Relaxed surfaces of PaAs (Fm-3m)

Miller indices refer to the conventional cell with roughly a = 5.8 Å. A slab's termination, or an adsorbate's site, needn't be the most stable one. Unless it was free, the lattice is the bulk crystal's, which may come from another functional.

A (100) slab (5 As and 5 Pa atoms), relaxed in r2SCAN:
10
Lattice="4.0881 0 0 0 4.0881 0 0 0 27.063" pbc="T T F"
As 2.044 2.044 7.554
Pa 0 0 7.914
Pa 2.044 2.044 10.595
As 0 0 10.692
Pa 0 0 13.532
As 2.044 2.044 13.532
As 0 0 16.371
Pa 2.044 2.044 16.468
Pa 0 0 19.149
As 2.044 2.044 19.509
